Relaxed structures: Sr2CaBN3

In Sr2CaBN3, every Ca atom was replaced by Mg or Ba. Each began in the structure of Sr2CaBN3, and the atoms and the lattice relaxed within its symmetry.

Sr2CaBN3 (P4/mmm), relaxed in WC (Quantum ESPRESSO):
{"group": "P4/mmm", "cell": {"a": 3.686, "c": 8.319}, "sites": [["B", "1d", 0.5, 0.5, 0.5], ["Ca", "1c", 0.5, 0.5, 0], ["N", "1a", 0, 0, 0], ["N", "2h", 0.5, 0.5, 0.3371], ["Sr", "2g", 0, 0, 0.2851]]}

Sr2CaBN3 (P4/mmm), relaxed in vdW-DF3-opt2 (Quantum ESPRESSO):
{"group": "P4/mmm", "cell": {"a": 3.705, "c": 8.319}, "sites": [["B", "1d", 0.5, 0.5, 0.5], ["Ca", "1c", 0.5, 0.5, 0], ["N", "1a", 0, 0, 0], ["N", "2h", 0.5, 0.5, 0.337], ["Sr", "2g", 0, 0, 0.2857]]}

Sr2CaBN3 (P4/mmm), relaxed in r2SCANh (VASP):
{"group": "P4/mmm", "cell": {"a": 3.715, "c": 8.404}, "sites": [["B", "1d", 0.5, 0.5, 0.5], ["Ca", "1c", 0.5, 0.5, 0], ["N", "1a", 0, 0, 0], ["N", "2h", 0.5, 0.5, 0.34], ["Sr", "2g", 0, 0, 0.2846]]}

Sr2CaBN3 (P4/mmm), relaxed in LDA (SIESTA):
{"group": "P4/mmm", "cell": {"a": 3.659, "c": 8.175}, "sites": [["B", "1d", 0.5, 0.5, 0.5], ["Ca", "1c", 0.5, 0.5, 0], ["N", "1a", 0, 0, 0], ["N", "2h", 0.5, 0.5, 0.3335], ["Sr", "2g", 0, 0, 0.2867]]}

Sr2MgBN3 (P4/mmm), unstable to distortion according to a learned potential, relaxed in WC (Quantum ESPRESSO):
{"group": "P4/mmm", "cell": {"a": 3.488, "c": 8.946}, "sites": [["B", "1d", 0.5, 0.5, 0.5], ["Mg", "1c", 0.5, 0.5, 0], ["N", "1a", 0, 0, 0], ["N", "2h", 0.5, 0.5, 0.3492], ["Sr", "2g", 0, 0, 0.2771]]}

Sr2MgBN3 (P4/mmm), unstable to distortion according to a learned potential, relaxed in vdW-DF3-opt2 (Quantum ESPRESSO):
{"group": "P4/mmm", "cell": {"a": 3.503, "c": 8.973}, "sites": [["B", "1d", 0.5, 0.5, 0.5], ["Mg", "1c", 0.5, 0.5, 0], ["N", "1a", 0, 0, 0], ["N", "2h", 0.5, 0.5, 0.3496], ["Sr", "2g", 0, 0, 0.2774]]}

Sr2MgBN3 (P4/mmm), unstable to distortion according to a learned potential, relaxed in r2SCANh (VASP):
{"group": "P4/mmm", "cell": {"a": 3.489, "c": 9.1}, "sites": [["B", "1d", 0.5, 0.5, 0.5], ["Mg", "1c", 0.5, 0.5, 0], ["N", "1a", 0, 0, 0], ["N", "2h", 0.5, 0.5, 0.353], ["Sr", "2g", 0, 0, 0.2766]]}

Sr2MgBN3 (P4/mmm), unstable to distortion according to a learned potential, relaxed in LDA (SIESTA):
{"group": "P4/mmm", "cell": {"a": 3.489, "c": 8.689}, "sites": [["B", "1d", 0.5, 0.5, 0.5], ["Mg", "1c", 0.5, 0.5, 0], ["N", "1a", 0, 0, 0], ["N", "2h", 0.5, 0.5, 0.344], ["Sr", "2g", 0, 0, 0.2784]]}

Sr2BaBN3 (P4/mmm), relaxed in vdW-DF3-opt2 (Quantum ESPRESSO):
{"group": "P4/mmm", "cell": {"a": 3.937, "c": 8.525}, "sites": [["B", "1d", 0.5, 0.5, 0.5], ["Ba", "1c", 0.5, 0.5, 0], ["N", "1a", 0, 0, 0], ["N", "2h", 0.5, 0.5, 0.3406], ["Sr", "2g", 0, 0, 0.2856]]}

Sr2BaBN3 (P4/mmm), relaxed in r2SCANh (VASP):
{"group": "P4/mmm", "cell": {"a": 3.948, "c": 8.553}, "sites": [["B", "1d", 0.5, 0.5, 0.5], ["Ba", "1c", 0.5, 0.5, 0], ["N", "1a", 0, 0, 0], ["N", "2h", 0.5, 0.5, 0.3424], ["Sr", "2g", 0, 0, 0.2843]]}

Sr2BaBN3 (P4/mmm), relaxed in LDA (SIESTA):
{"group": "P4/mmm", "cell": {"a": 3.88, "c": 8.404}, "sites": [["B", "1d", 0.5, 0.5, 0.5], ["Ba", "1c", 0.5, 0.5, 0], ["N", "1a", 0, 0, 0], ["N", "2h", 0.5, 0.5, 0.3376], ["Sr", "2g", 0, 0, 0.2869]]}
